Relaxed point defects in Sr5CaO6 (C2/m)

Each is one defect in a periodic cell, named by the atoms that it adds and removes. Nearby atoms may have rearranged, and its site needn't be the most stable one. Unless it was free, the lattice is the bulk crystal's, which may come from another functional.

One O vacancy (Ca4O23Sr20, charge +2), loosely relaxed in r2SCAN:
47
Lattice="-5.2078 5.4139 5.8888 -5.2078 -5.4139 5.8888 7.2939 5.4139 5.8876" pbc="T T T"
Sr -1.109 1.689 2.846
O -3.152 -1.749 4.368
O 0.06 0.046 4.38
O -3.112 1.781 4.387
Sr -5.201 -1.79 5.897
Sr -2.075 0.017 5.86
Sr 4.159 3.627 5.88
Sr 1.113 1.673 5.995
Sr -2.208 3.612 6.003
Sr 1.118 5.503 5.993
O -1.004 1.781 7.328
O 2.086 3.643 7.342
O -1.069 5.39 7.335
O -4.149 -3.648 7.419
O -1.006 -1.746 7.386
O -4.143 3.673 7.376
O 5.156 5.42 7.393
O -4.266 -0.033 7.452
Sr -2.975 -1.818 8.729
Ca -6.356 0.174 8.669
Sr -3.142 1.784 8.834
Sr 3.113 1.823 8.848
Sr -6.241 3.606 8.834
Sr -0.011 3.605 8.822
Sr 0.016 7.212 8.834
Ca 0.032 -0.017 8.862
Ca -3.146 5.446 8.855
Ca 3.121 5.39 8.858
O -8.199 -0.032 10.253
O -2.063 -0.017 10.264
O -5.242 1.675 10.258
O 1.009 1.734 10.261
O -2.128 3.66 10.282
O 1.115 5.423 10.26
O -2.15 7.185 10.268
O 1.015 9.067 10.271
Sr 2.073 0.002 11.74
Sr -1.026 1.805 11.739
Sr -1.029 5.392 11.737
Sr 2.088 7.202 11.745
Sr -7.275 1.765 11.751
Sr -4.176 3.611 11.767
O 0.018 7.188 13.247
O -3.088 1.741 13.258
O 0.071 3.679 13.322
O -3.184 5.401 13.273
Sr -2.065 3.614 14.711

One O vacancy (Ca4O23Sr20, charge +1, atomic moments summing to 0.2 μB), relaxed in r2SCAN:
47
Lattice="-5.2078 5.4139 5.8888 -5.2078 -5.4139 5.8888 7.2939 5.4139 5.8876" pbc="T T T"
Sr -1.081 1.737 2.882
O -3.152 -1.748 4.374
O 0.063 0.015 4.375
O -3.134 1.76 4.386
Sr -5.2 -1.793 5.892
Sr -2.077 0.006 5.873
Sr 4.166 3.622 5.88
Sr 1.088 1.708 5.953
Sr -2.161 3.62 5.954
O -4.14 -3.658 7.4
O -1.008 -1.755 7.382
O -4.246 -0.007 7.41
O -1.009 1.763 7.358
O -4.139 3.661 7.377
O 2.106 3.654 7.366
O -1.087 5.406 7.364
O 5.154 5.42 7.387
Ca -6.317 0.113 8.724
Sr -3.034 -1.812 8.764
Ca 0.014 -0.011 8.845
Sr -3.126 1.792 8.835
Sr 3.118 1.818 8.841
Sr -6.246 3.612 8.827
Sr -0.006 3.603 8.823
Ca -3.134 5.43 8.841
Ca 3.125 5.399 8.841
Sr 0.01 7.215 8.836
O -8.243 -0.011 10.255
O -2.038 -0.012 10.267
O -5.242 1.725 10.262
O 1.01 1.738 10.266
O -2.118 3.661 10.278
O 1.112 5.414 10.261
O -2.129 7.171 10.267
O 1.015 9.075 10.268
Sr -1.035 5.403 11.747
Sr 2.085 7.207 11.748
Sr 2.082 -0.001 11.755
Sr -4.121 0.056 11.833
Sr -7.289 1.775 11.757
Sr -1.037 1.798 11.754
Sr -4.167 3.614 11.767
O -3.094 1.743 13.264
O 0.048 3.672 13.283
O -3.18 5.403 13.282
O 0.029 7.169 13.262
Sr -2.066 3.605 14.712

One Sr vacancy (Ca4O24Sr19, charge -2), loosely relaxed in r2SCAN:
47
Lattice="-5.2078 5.4139 5.8888 -5.2078 -5.4139 5.8888 7.2939 5.4139 5.8876" pbc="T T T"
Sr -1.007 1.842 2.877
O -3.01 -1.739 4.246
O 0.069 -0.006 4.394
O -3.157 1.736 4.377
O -0.036 3.666 4.373
Sr -2.184 -0.038 5.868
Sr -5.203 1.677 5.886
Sr 1.046 1.777 5.877
Sr -2.082 3.618 5.896
Sr 4.17 3.625 5.876
O -1.052 -1.747 7.346
O -1.01 1.765 7.355
O -4.107 3.65 7.36
O 2.12 3.658 7.392
O -1.081 5.395 7.373
O 5.175 5.438 7.363
O -4.034 -3.83 7.52
O -4.174 0.132 7.526
Sr -3.196 -1.805 8.756
Ca -6.234 -0.029 8.774
Ca -0.026 0 8.818
Sr -3.087 1.826 8.848
Sr -6.207 3.607 8.791
Ca -3.092 5.414 8.843
Sr -0.026 7.24 8.797
Sr 3.107 1.845 8.894
Sr 0.078 3.615 8.908
Ca 3.114 5.385 8.882
O 0.922 1.586 10.134
O 1.055 5.552 10.132
O -8.298 0.017 10.296
O -2.039 -0.013 10.285
O -5.227 1.78 10.312
O -2.071 3.663 10.308
O -2.096 7.177 10.3
O 0.987 9.062 10.295
Sr -4.165 0.013 11.774
Sr 2.085 0.064 11.773
Sr -7.365 1.837 11.751
Sr -0.955 1.845 11.79
Sr -4.16 3.632 11.778
Sr -0.939 5.364 11.79
O -3.088 1.77 13.232
O -3.187 5.42 13.262
O 0.035 7.148 13.269
O -0.103 3.677 13.417
Sr -2.125 3.612 14.743

One Ca vacancy (Ca3O24Sr20, charge -2), loosely relaxed in r2SCAN:
47
Lattice="-5.2078 5.4139 5.8888 -5.2078 -5.4139 5.8888 7.2939 5.4139 5.8876" pbc="T T T"
Sr -1.047 1.879 2.942
O 0.097 -0.002 4.339
O -3.145 -1.775 4.377
O -3.149 1.776 4.38
O 0.081 3.466 4.554
Sr -2.068 3.643 5.836
Sr -5.215 -1.774 5.935
Sr -2.024 0 5.85
Sr -5.22 1.764 5.936
Sr 1.076 1.768 5.912
Sr 4.128 3.647 5.856
Sr 7.229 5.418 5.914
O -4.006 -0.004 7.205
O -4.147 -3.644 7.396
O -0.988 -1.749 7.411
O -0.993 1.741 7.418
O -4.145 3.642 7.387
O 2.111 3.674 7.412
O -1.115 5.417 7.373
O 5.114 5.41 7.431
Sr -3.19 -1.771 8.802
Ca 0.001 -0.005 8.83
Sr -3.198 1.771 8.8
Sr -6.248 3.528 8.829
Sr -0.001 3.606 8.823
Ca 3.125 5.414 8.808
Sr -0.002 7.222 8.836
Sr 3.195 1.766 8.859
Ca -3.121 5.409 8.855
O -2.078 0.002 10.221
O 0.989 1.749 10.241
O -2.104 3.673 10.247
O 0.994 9.08 10.246
O 1.119 5.409 10.284
O -2.11 7.148 10.251
O -8.494 -0.005 10.455
O -5.128 1.943 10.454
Sr -4.231 -0.009 11.723
Sr -7.288 1.766 11.724
Sr -1.078 1.764 11.752
Sr -4.123 3.649 11.8
Sr -0.977 5.412 11.823
O -0.077 3.469 13.099
O -0.08 7.358 13.098
O -3.104 1.732 13.299
O -3.129 5.417 13.323
Sr -2.017 3.643 14.74

One interstitial O atom (Ca4O25Sr20, charge -2), relaxed in r2SCAN:
49
Lattice="-5.2078 5.4139 5.8888 -5.2078 -5.4139 5.8888 7.2939 5.4139 5.8876" pbc="T T T"
Sr -0.003 0.006 0.019
Sr -1.036 1.804 2.906
O -3.184 1.655 3.924
O -3.188 -1.779 4.385
O 0.063 0.051 4.423
O -0.044 3.616 4.435
Sr -5.217 -1.804 5.9
Sr -2.061 0.031 5.866
Sr -5.196 1.747 5.878
Sr 1.06 1.8 5.908
Sr 4.19 3.605 5.874
Sr -2.089 3.695 5.918
O -3.097 1.849 6.568
O 5.142 5.38 7.32
O -4.097 -3.622 7.368
O -1 -1.776 7.4
O 2.138 3.665 7.352
O -1.071 5.449 7.416
O -4.459 -0.265 7.574
O -0.629 1.687 7.588
O -4.271 4.014 7.599
Sr -3.131 -1.81 8.843
Ca -6.284 -0.024 8.84
Sr -3.131 1.814 8.794
Sr 3.102 1.798 8.832
Sr -6.268 3.63 8.846
Sr 0.02 3.605 8.846
Ca 3.12 5.392 8.768
Sr 0.018 7.217 8.831
Ca 0.039 -0.01 8.851
Ca -3.14 5.461 8.858
O -8.319 0.012 10.266
O -2.016 -0.028 10.283
O -5.275 1.756 10.293
O 1.025 1.757 10.329
O -2.093 3.68 10.291
O 1.111 5.395 10.251
O -2.063 7.177 10.299
O 1.044 9.057 10.282
Sr -4.172 -0.009 11.747
Sr -7.299 1.816 11.779
Sr -1.056 1.783 11.768
Sr -4.171 3.635 11.755
Sr -1.022 5.411 11.775
O -3.167 1.763 13.184
O -0.017 3.642 13.231
O -3.116 5.38 13.248
O 0.005 7.171 13.305
Sr -2.086 3.578 14.691

One interstitial Ca atom (Ca5O24Sr20, charge +2), relaxed in r2SCAN:
49
Lattice="-5.2078 5.4139 5.8888 -5.2078 -5.4139 5.8888 7.2939 5.4139 5.8876" pbc="T T T"
Sr -1.03 1.815 2.969
O -3.222 -1.792 4.341
O -3.221 1.793 4.337
O -0.001 3.696 4.344
O 0.071 -0.005 4.499
Sr -2.514 0.002 5.675
Sr 1.245 2.127 5.686
Sr -2.081 3.632 5.862
Sr 4.215 3.623 5.994
Sr -5.119 5.41 5.986
Ca -0.022 -0.002 6.697
O -1.028 -1.786 7.319
O -1.019 1.783 7.327
O -4.112 -3.659 7.422
O -4.26 -0.001 7.353
O -4.111 3.657 7.426
O 2.114 3.684 7.365
O -1.096 5.41 7.383
O 5.185 5.418 7.428
Sr -3.092 -1.773 8.743
Sr -3.089 1.768 8.743
Ca -6.267 0.001 8.811
Sr 3.122 1.787 8.836
Sr 0.005 3.608 8.823
Ca -3.062 5.415 8.816
Ca 3.055 5.411 8.768
Sr 0.009 7.221 8.811
Sr -6.246 3.597 8.851
Ca 0.033 0.004 9.34
O -5.209 1.721 10.23
O -2.055 3.631 10.234
O -2.048 7.198 10.235
O -8.279 0 10.272
O -2.006 -0.002 10.326
O 1.019 1.731 10.349
O 1.109 5.417 10.257
O 1.011 9.095 10.348
Sr -3.96 3.281 11.578
Sr -4.191 0.002 11.758
Sr -7.285 1.777 11.752
Sr 2.004 3.586 11.777
Sr -1.029 5.409 11.758
Sr 2.01 7.244 11.776
Sr -0.992 1.795 11.876
O -3.185 5.415 13.244
O -3.086 1.728 13.254
O 0.01 3.656 13.292
O 0.012 7.168 13.284
Sr -2.095 3.631 14.728

O in place of one Sr atom (Ca4O25Sr19, charge -2), loosely relaxed in r2SCAN:
48
Lattice="-5.2078 5.4139 5.8888 -5.2078 -5.4139 5.8888 7.2939 5.4139 5.8876" pbc="T T T"
Sr -1.002 1.891 2.877
O -2.954 -1.688 4.24
O 0.097 0.027 4.403
O -3.148 1.762 4.402
O -0.019 3.689 4.399
Sr -5.169 -5.311 5.926
Sr -2.176 -0.014 5.859
Sr -5.195 1.723 5.904
Sr 1.059 1.792 5.915
Sr -2.063 3.645 5.906
Sr 4.183 3.648 5.9
O -1.048 -1.727 7.351
O -1.019 1.77 7.366
O -4.082 3.692 7.376
O 2.131 3.687 7.432
O -1.042 5.406 7.397
O 5.208 5.467 7.367
O -4.16 0.166 7.539
O -3.988 -3.817 7.593
Ca -0.081 -0.096 8.724
Sr -3.203 -1.777 8.779
Ca -6.217 0.005 8.801
Sr -6.173 3.636 8.804
Sr -0.023 7.262 8.821
Sr -3.073 1.845 8.872
Sr 3.135 1.9 8.928
Sr 0.107 3.666 8.945
Ca -3.054 5.436 8.88
Ca 3.135 5.422 8.897
O 0.829 1.419 9.977
O 1.077 5.62 10.138
O -2.023 -0.005 10.287
O -8.296 0.069 10.33
O -5.223 1.801 10.344
O -2.03 3.668 10.342
O -2.084 7.2 10.336
O 0.977 9.081 10.309
O 1.426 2.426 10.909
Sr -4.133 0.037 11.782
Sr -7.377 1.882 11.778
Sr -0.931 1.878 11.834
Sr -4.141 3.651 11.768
Sr -0.905 5.396 11.822
O -3.063 1.807 13.241
O -3.195 5.417 13.274
O 0.04 7.182 13.307
O -0.116 3.743 13.489
Sr -2.124 3.648 14.793

O in place of one Sr atom (Ca4O25Sr19, charge -4), loosely relaxed in r2SCAN:
48
Lattice="-5.2078 5.4139 5.8888 -5.2078 -5.4139 5.8888 7.2939 5.4139 5.8876" pbc="T T T"
Sr -0.964 1.814 2.987
O -2.953 -1.752 4.222
O 0.06 0.019 4.421
O -3.107 1.622 4.455
O 0.013 3.666 4.495
Sr -2.129 -0.052 5.895
Sr -2.109 3.587 5.939
Sr 4.208 3.649 5.876
Sr -5.185 5.398 5.882
Sr 0.99 1.828 5.975
Sr 1.145 5.513 6.028
O -1.093 -1.767 7.315
O 5.313 5.443 7.345
O -1.055 1.737 7.366
O 2.22 3.586 7.36
O -1.109 5.46 7.368
O -4.057 -3.802 7.529
O -4.04 3.729 7.467
O -4.128 0.074 7.59
Sr -6.14 3.486 8.749
Ca 3.426 5.346 8.718
Sr -3.229 -1.793 8.807
Ca -3.106 5.394 8.846
Sr -0.214 7.352 8.8
Ca -6.29 -0.097 8.871
Ca -0.047 0.018 8.862
Sr -3.049 1.821 8.906
Sr 3.092 1.818 8.95
Sr 0.241 3.841 9.079
O 1.469 5.944 9.285
O 1.002 1.52 10.118
O -2.166 3.757 10.233
O -2.062 -0.089 10.254
O -5.245 1.757 10.349
O 0.872 9.098 10.274
O -8.308 0.021 10.366
O -2.108 7.173 10.376
O 0.603 4.35 11.322
Sr 1.883 6.346 11.612
Sr -4.186 3.642 11.743
Sr -7.396 1.833 11.77
Sr -0.641 2.224 11.818
Sr -1.278 5.394 12.018
O -2.876 2.01 12.889
O 0.027 7.098 13.292
O -3.334 5.391 13.366
O -0.181 3.614 13.885
Sr -2.275 3.333 14.874

O in place of one Sr atom (Ca4O25Sr19, charge -1, atomic moments summing to 0.9 μB), loosely relaxed in r2SCAN:
48
Lattice="-5.2078 5.4139 5.8888 -5.2078 -5.4139 5.8888 7.2939 5.4139 5.8876" pbc="T T T"
Sr -0.988 1.86 2.901
O -2.979 -1.709 4.239
O 0.081 0.018 4.42
O -3.144 1.767 4.398
O -0.02 3.691 4.397
Sr -2.171 0.007 5.875
Sr -5.188 1.71 5.909
Sr 1.068 1.803 5.905
Sr -2.061 3.641 5.905
Sr 4.183 3.645 5.89
Sr -5.167 -5.319 5.952
O -1.044 -1.719 7.356
O -0.999 1.767 7.379
O -4.099 3.685 7.376
O 2.136 3.691 7.426
O -1.047 5.403 7.401
O 5.197 5.46 7.376
O -4.17 0.16 7.545
O -3.992 -3.822 7.583
Ca -0.086 -0.082 8.729
Sr -3.203 -1.787 8.774
Ca -6.203 0.018 8.822
Sr -6.165 3.641 8.812
Sr -0.027 7.267 8.806
Sr -3.065 1.848 8.873
Sr 3.17 1.872 8.861
Sr 0.092 3.677 8.912
Ca -3.058 5.432 8.885
Ca 3.123 5.433 8.889
O 0.851 1.473 10.019
O 1.072 5.621 10.131
O -2.004 0.005 10.283
O -8.303 0.056 10.32
O -5.223 1.799 10.332
O -2.029 3.674 10.343
O -2.076 7.191 10.33
O 0.985 9.106 10.293
O 1.441 2.473 10.907
Sr -4.147 0.035 11.783
Sr -7.36 1.852 11.788
Sr -4.144 3.648 11.774
Sr -0.907 5.405 11.799
Sr -0.985 1.857 11.851
O -3.065 1.802 13.248
O -3.194 5.429 13.292
O 0.051 7.179 13.307
O -0.121 3.713 13.468
Sr -2.138 3.645 14.797

O in place of one Sr atom (Ca4O25Sr19, charge -3, atomic moments summing to 0.9 μB), loosely relaxed in r2SCAN:
48
Lattice="-5.2078 5.4139 5.8888 -5.2078 -5.4139 5.8888 7.2939 5.4139 5.8876" pbc="T T T"
Sr 0.011 0.007 0.013
Sr -0.991 1.829 2.932
O -2.965 -1.737 4.219
O 0.064 0.015 4.409
O -3.133 1.692 4.427
O -0.013 3.655 4.428
Sr -2.155 -0.045 5.871
Sr 1.016 1.805 5.938
Sr -2.095 3.593 5.936
Sr 4.183 3.638 5.879
Sr 1.083 5.456 5.94
O -1.083 -1.75 7.314
O 5.23 5.456 7.348
O -1.019 1.753 7.373
O 2.158 3.615 7.375
O -4.061 3.688 7.434
O -1.094 5.418 7.372
O -4.042 -3.822 7.538
O -4.12 0.11 7.596
Sr -3.198 -1.794 8.787
Ca -6.268 -0.083 8.813
Ca -0.04 -0.001 8.833
Sr -6.163 3.548 8.772
Ca -3.089 5.393 8.844
Ca 3.274 5.392 8.761
Sr -0.101 7.311 8.752
Sr -3.054 1.828 8.89
Sr 3.098 1.843 8.935
Sr 0.175 3.699 9.066
O 1.294 5.738 9.646
O 0.966 1.506 10.122
O -8.305 0.01 10.33
O -2.033 -0.028 10.292
O -5.245 1.765 10.331
O -2.112 3.713 10.301
O -2.092 7.179 10.327
O 0.915 9.057 10.301
O 0.881 4.358 11.43
Sr 1.994 6.687 11.714
Sr -7.386 1.828 11.758
Sr -0.803 2.024 11.804
Sr -4.18 3.625 11.76
Sr -1.164 5.413 11.935
O -3.018 1.882 13.092
O -3.257 5.392 13.319
O 0.033 7.134 13.299
O -0.181 3.638 13.652
Sr -2.205 3.508 14.853

O in place of one Ca atom (Ca3O25Sr20, charge -2), loosely relaxed in r2SCAN:
48
Lattice="-5.2078 5.4139 5.8888 -5.2078 -5.4139 5.8888 7.2939 5.4139 5.8876" pbc="T T T"
Sr -1.031 1.914 2.993
O -3.156 -1.759 4.422
O 0.109 0.033 4.356
O -3.144 1.805 4.397
O 0.112 3.467 4.634
Sr -2.074 3.675 5.85
Sr -1.995 0.025 5.857
Sr 4.111 3.658 5.87
Sr -5.201 -1.715 5.971
Sr -5.217 1.781 5.972
Sr 1.101 1.774 5.958
Sr 7.211 5.442 5.959
O -3.944 0.037 7.214
O -4.177 -3.601 7.416
O -0.981 -1.725 7.435
O -0.982 1.755 7.446
O -4.152 3.658 7.411
O 2.112 3.701 7.445
O -1.115 5.424 7.408
O 5.089 5.43 7.449
O -6.886 -1.118 7.945
Sr -3.207 -1.76 8.827
Ca 0.021 0.001 8.835
Sr -3.209 1.797 8.811
Ca 3.126 5.435 8.824
Sr 0.005 7.244 8.843
Sr 3.203 1.782 8.883
Sr -6.25 3.561 8.858
Sr 0.01 3.608 8.866
Ca -3.12 5.423 8.878
O -2.109 -0.01 10.212
O 0.975 1.737 10.258
O -2.106 3.69 10.266
O 1.101 5.433 10.327
O -2.085 7.138 10.287
O 1.008 9.095 10.263
O -8.521 0.045 10.527
O -5.14 1.957 10.473
Sr -1.156 1.67 11.668
Sr -4.255 0.007 11.752
Sr -7.288 1.791 11.773
Sr -4.114 3.649 11.816
Sr -0.959 5.446 11.879
O -0.194 3.265 12.947
O -0.078 7.434 13.114
O -3.103 1.738 13.314
O -3.108 5.409 13.35
Sr -2 3.678 14.785

O in place of one Ca atom (Ca3O25Sr20, charge -4), loosely relaxed in r2SCAN:
48
Lattice="-5.2078 5.4139 5.8888 -5.2078 -5.4139 5.8888 7.2939 5.4139 5.8876" pbc="T T T"
Sr -1.099 1.788 2.957
O -3.163 -1.887 4.241
O 0.207 0.007 4.333
O -3.166 1.743 4.386
O -0.031 3.399 4.578
Sr -1.88 -0.217 5.689
Sr -2.113 3.63 5.799
Sr 4.069 3.624 5.82
Sr 1.12 1.812 5.878
Sr 7.14 5.286 5.99
Sr -5.161 1.558 6.058
O -3.901 -0.313 6.713
O -0.901 1.715 7.303
O -4.135 3.6 7.367
O 2.107 3.643 7.413
O -1.222 5.379 7.383
O 5.03 5.424 7.37
O -4.327 -3.658 7.457
O -1.093 -1.599 7.645
Sr -3.478 -1.432 8.746
Sr -2.895 1.868 8.688
Sr 0.029 3.651 8.723
Sr 3.176 1.737 8.827
Ca 3.131 5.343 8.778
Sr -0.058 7.266 8.755
Ca -0.015 -0.007 8.863
Sr -6.094 2.946 8.933
Ca -3.162 5.432 8.868
O -4.842 0.796 9.024
O -2.045 0.059 10.248
O 0.944 1.736 10.221
O -2.114 3.668 10.243
O 1.049 5.373 10.235
O -2.095 7.085 10.249
O 0.981 9.06 10.244
O -8.573 0.001 10.505
O -5.54 2.322 11.132
Sr -4.481 0.224 11.351
Sr 1.985 3.514 11.687
Sr -1.123 1.749 11.774
Sr -0.979 5.398 11.795
Sr -7.574 1.808 11.932
Sr -4.028 3.755 11.894
O -0.149 7.295 13.024
O -0.102 3.462 13.108
O -3.099 1.779 13.312
O -3.119 5.427 13.381
Sr -2.034 3.598 14.779

O in place of one Ca atom (Ca3O25Sr20, charge -1, atomic moments summing to 0.9 μB), loosely relaxed in r2SCAN:
48
Lattice="-5.2078 5.4139 5.8888 -5.2078 -5.4139 5.8888 7.2939 5.4139 5.8876" pbc="T T T"
Sr -1.019 1.851 3.016
O -3.146 -1.758 4.415
O 0.103 0.026 4.362
O -3.138 1.794 4.399
O 0.088 3.457 4.61
Sr -5.17 -1.734 5.912
Sr -1.996 0.018 5.874
Sr -2.09 3.661 5.87
Sr 4.11 3.658 5.863
Sr -5.207 1.782 5.952
Sr 1.098 1.778 5.959
Sr 7.213 5.438 5.968
O -3.97 0.021 7.212
O -4.179 -3.602 7.417
O -0.993 -1.732 7.438
O -0.98 1.757 7.44
O -4.151 3.654 7.421
O 2.111 3.698 7.431
O -1.111 5.423 7.405
O 5.099 5.441 7.438
O -6.862 -1.062 7.978
Sr -3.201 -1.763 8.825
Ca 0.007 0.005 8.833
Sr -3.198 1.793 8.813
Ca 3.126 5.433 8.827
Sr 0.007 7.246 8.837
Sr 3.19 1.79 8.888
Sr -6.243 3.557 8.866
Sr 0.012 3.611 8.861
Ca -3.118 5.424 8.86
O -2.091 -0.003 10.232
O 0.977 1.751 10.282
O -2.1 3.688 10.283
O 1.1 5.434 10.322
O -2.094 7.15 10.276
O 0.999 9.098 10.269
O -8.523 0.024 10.507
O -5.135 1.957 10.467
Sr -4.251 0.013 11.748
Sr -1.144 1.694 11.678
Sr -7.282 1.786 11.772
Sr -4.123 3.651 11.829
Sr -0.996 5.471 11.797
O -0.164 3.34 13.01
O -0.085 7.399 13.11
O -3.087 1.743 13.31
O -3.1 5.419 13.348
Sr -2.058 3.65 14.816

O in place of one Ca atom (Ca3O25Sr20, charge -3, atomic moments summing to 0.9 μB), loosely relaxed in r2SCAN:
48
Lattice="-5.2078 5.4139 5.8888 -5.2078 -5.4139 5.8888 7.2939 5.4139 5.8876" pbc="T T T"
Sr -1.077 1.813 2.936
O -3.16 -1.829 4.319
O 0.143 -0.024 4.316
O -3.17 1.758 4.379
O 0.006 3.362 4.589
Sr -1.959 -0.069 5.747
Sr -2.109 3.636 5.815
Sr 4.069 3.637 5.82
Sr 1.1 1.763 5.912
Sr -5.222 1.648 6.025
Sr 7.174 5.354 5.951
O -3.926 -0.159 6.96
O -4.221 -3.641 7.414
O -0.975 1.714 7.374
O -4.154 3.623 7.368
O 2.075 3.677 7.391
O -1.153 5.392 7.37
O 5.063 5.386 7.409
O -1.026 -1.696 7.491
Sr -3.349 -1.636 8.792
Ca -0.029 -0.016 8.846
Sr 3.177 1.747 8.849
Sr -3.069 1.827 8.76
Sr 0.001 3.608 8.776
Ca 3.105 5.376 8.784
Sr -0.026 7.235 8.807
Sr -6.208 3.273 8.854
Ca -3.155 5.422 8.851
O -5.119 0.712 8.979
O -2.072 0.023 10.213
O 0.963 1.738 10.24
O -2.114 3.676 10.249
O -2.128 7.12 10.224
O 0.976 9.069 10.245
O 1.062 5.384 10.268
O -8.553 -0.002 10.483
O -5.297 2.124 10.774
Sr -4.359 0.053 11.524
Sr -1.112 1.747 11.757
Sr -7.394 1.794 11.829
Sr 2.038 3.578 11.75
Sr -1.001 5.399 11.82
Sr -4.096 3.703 11.874
O -0.172 7.345 13.032
O -0.1 3.447 13.094
O -3.107 1.732 13.3
O -3.132 5.415 13.374
Sr -2.033 3.61 14.764

Sr in place of one O atom (Ca4O23Sr21, charge +2), relaxed in r2SCAN:
48
Lattice="-5.2078 5.4139 5.8888 -5.2078 -5.4139 5.8888 7.2939 5.4139 5.8876" pbc="T T T"
Sr -1.008 1.701 2.954
O 0.146 -0.038 4.393
O -3.092 -1.76 4.466
O -3.11 1.669 4.468
Sr -1.967 -0.032 5.927
Sr 1.158 1.691 5.937
Sr 4.201 3.578 5.929
Sr -5.199 5.372 5.923
Sr -5.15 -1.802 5.998
Sr -5.167 1.719 5.992
Sr -2.094 3.568 5.97
Sr 1.196 5.424 6.027
O -4.099 -3.69 7.389
O -0.872 -1.781 7.415
O -4.049 -0.033 7.406
O -0.902 1.701 7.428
O -4.124 3.604 7.411
O -1.082 5.384 7.416
O 5.192 5.359 7.436
O 2.174 3.667 7.452
Sr -2.917 -1.885 8.813
Sr 0.021 3.569 8.764
Ca -3.15 5.389 8.784
Sr 0.025 7.183 8.787
Ca 0.05 -0.032 8.892
Sr -2.958 1.807 8.869
Sr -6.191 3.587 8.889
Ca 3.214 5.37 8.902
Sr 2.959 2.105 9.043
Sr -5.739 0.003 9.067
O -2.053 3.629 10.241
O 1.208 5.375 10.249
O -2.059 7.114 10.238
O -8.266 -0.025 10.31
O -1.96 -0.034 10.296
O 1.011 1.754 10.349
O -5.077 1.807 10.414
O 1.007 8.989 10.354
Sr -0.93 5.366 11.34
Sr -7.231 1.772 11.814
Sr -0.989 1.755 11.816
Sr -4.06 3.617 11.801
O -3.022 1.691 13.349
O 0.036 3.611 13.269
O 0.036 7.131 13.3
O -3.045 5.374 13.398
Ca -0.968 5.365 14.022
Sr -2.246 3.23 14.944

Sr in place of one O atom (Ca4O23Sr21, charge +4), loosely relaxed in r2SCAN:
48
Lattice="-5.2078 5.4139 5.8888 -5.2078 -5.4139 5.8888 7.2939 5.4139 5.8876" pbc="T T T"
O 1.133 1.402 1.831
Sr -1.262 1.941 2.711
Sr 1.251 0.801 4.172
O -3.126 1.711 4.333
O -3.098 -1.754 4.458
O 0.142 3.017 4.503
Sr -2.001 3.444 5.639
Sr 4.165 3.648 5.91
Sr 1.11 5.394 5.879
Sr -2.287 0.007 6.042
Sr 1.001 2.127 6.624
O -4.243 3.503 7.238
O -0.88 5.306 7.201
O -1.047 -1.746 7.351
O -4.302 -0.055 7.43
O 5.177 5.434 7.385
O -1.156 1.785 7.479
O 2.187 3.802 7.595
Ca -2.81 4.917 8.042
Ca -6.329 0.098 8.731
Sr -6.343 3.51 8.727
Sr -3.109 -1.776 8.844
Ca -0.086 -0.041 8.87
Sr -3.229 1.781 8.853
Ca 3.133 5.445 8.866
Sr -0.03 7.203 8.858
Sr 3.156 1.822 8.966
Sr -0.053 3.705 9.019
O -2.477 4.009 10.114
O 0.973 9.083 10.238
O -8.233 -0.037 10.273
O -2.04 0.01 10.263
O -5.292 1.752 10.272
O 0.986 1.785 10.269
O 1.051 5.404 10.32
O -2.053 7.301 10.394
Sr 2.039 3.662 11.737
Sr 2.032 7.212 11.698
Sr -1.057 1.731 11.757
Sr -7.261 1.796 11.753
Sr -1.102 5.465 11.817
Sr -4.169 3.428 11.932
O -3.093 1.766 13.247
O -0.023 3.718 13.221
O -3.288 5.424 13.159
O -0.003 7.172 13.319
Sr -2.162 3.658 14.71
Sr -3.162 5.38 17.614

Sr in place of one O atom (Ca4O23Sr21, charge -2), loosely relaxed in r2SCAN:
48
Lattice="-5.2078 5.4139 5.8888 -5.2078 -5.4139 5.8888 7.2939 5.4139 5.8876" pbc="T T T"
Sr -1.093 1.717 2.877
O -3.135 -1.75 4.4
O 0.077 -0.094 4.359
O -3.247 1.706 4.368
Sr -0.029 3.662 4.373
Sr -5.191 -1.79 5.927
Sr -2.043 0.057 5.858
Sr 1.063 1.745 5.928
Sr 4.097 3.62 5.862
Sr -2.165 3.615 5.979
Sr 1.104 5.475 5.976
O -4.122 -3.704 7.33
O -4.207 0.061 7.312
O -0.968 -1.759 7.37
O -4.171 3.645 7.395
O 5.135 5.399 7.371
O -1.031 1.67 7.493
O 2.19 3.698 7.515
O -1.143 5.472 7.471
Sr -2.996 -1.809 8.746
Ca -6.329 0.099 8.726
Ca 0.02 0.007 8.837
Sr 3.107 1.826 8.842
Sr -6.256 3.611 8.817
Sr -0.009 3.602 8.771
Ca -3.142 5.459 8.84
Sr 0.026 7.226 8.837
Sr -3.142 1.754 8.855
Ca 3.126 5.4 8.861
O -2.044 7.132 10.249
O -8.343 0.041 10.262
O -1.916 0.038 10.254
O -5.251 1.815 10.26
O 1.027 1.753 10.277
O -2.12 3.654 10.264
O 1.099 5.406 10.267
O 1.016 9.073 10.274
Sr -1.05 5.407 11.729
Sr 2.064 7.216 11.749
Sr -7.268 1.749 11.756
Sr -1.028 1.808 11.752
Sr -4.159 3.621 11.767
O -0.023 3.67 13.164
O -3.065 1.767 13.288
O -3.163 5.4 13.285
O 0.01 7.156 13.268
Sr -2.028 3.602 14.724
Sr -3.13 5.403 17.649
